Relaxed surfaces of TiAlRu2 (Fm-3m)

Miller indices refer to the conventional cell with roughly a = 6.0 Å. A slab's termination, or an adsorbate's site, needn't be the most stable one. Unless it was free, the lattice is the bulk crystal's, which may come from another functional.

A (331) slab (16 Al, 32 Ru and 16 Ti atoms), relaxed in r2SCAN:
64
Lattice="8.5598 0 0 2.1399 9.3278 0 0 0 25.8086" pbc="T T F"
Ti 4.285 2.8 7.608
Ru 2.176 1.414 7.838
Ru 6.379 1.409 7.841
Al 2.154 9.292 8.112
Al 6.404 9.309 8.06
Ru 4.303 7.876 8.445
Ru 8.535 7.929 8.445
Ti 2.112 6.414 8.858
Ti 6.45 6.392 8.86
Ru 4.282 4.881 9.084
Ru 8.556 4.87 9.107
Al 2.14 3.426 9.44
Al 6.421 3.424 9.445
Ru 8.56 2.021 9.687
Ru 4.281 1.956 9.817
Ti 2.138 0.49 10.145
Ti 6.424 0.494 10.151
Ru 2.138 8.329 10.483
Ru 6.422 8.336 10.499
Al 4.282 6.888 10.839
Al 8.558 6.872 10.826
Ru 2.137 5.41 11.136
Ru 6.423 5.404 11.152
Ti 4.284 3.916 11.517
Ti 8.556 3.921 11.496
Ru 2.144 2.463 11.854
Ru 6.415 2.464 11.867
Al 8.56 1.011 12.178
Al 4.28 0.977 12.253
Ru 4.276 8.843 12.574
Ru 8.563 8.842 12.569
Ti 2.137 7.371 12.902
Ti 6.423 7.357 12.907
Ru 4.283 5.886 13.235
Ru 8.556 5.886 13.239
Al 2.14 4.423 13.555
Al 6.419 4.389 13.631
Ru 8.564 2.937 13.942
Ru 4.275 2.938 13.954
Ti 2.136 1.485 14.291
Ti 6.424 1.48 14.313
Ru 6.423 9.318 14.673
Ru 10.696 9.324 14.657
Al 4.278 7.84 14.97
Al 8.562 7.856 14.982
Ru 2.138 6.392 15.309
Ru 6.422 6.399 15.325
Ti 4.281 4.91 15.664
Ti 8.555 4.906 15.657
Ru 2.139 3.444 15.991
Ru 6.42 3.38 16.122
Al 4.28 1.974 16.369
Al 8.559 1.976 16.364
Ru 2.138 0.519 16.725
Ru 6.423 0.53 16.701
Ti 2.11 8.336 16.949
Ti 6.448 8.315 16.951
Ru 8.584 6.799 17.364
Ru 4.257 6.852 17.364
Al 2.156 5.419 17.748
Al 6.406 5.437 17.697
Ru 4.243 3.987 17.971
Ru 8.601 3.991 17.968
Ti 2.134 2.601 18.201
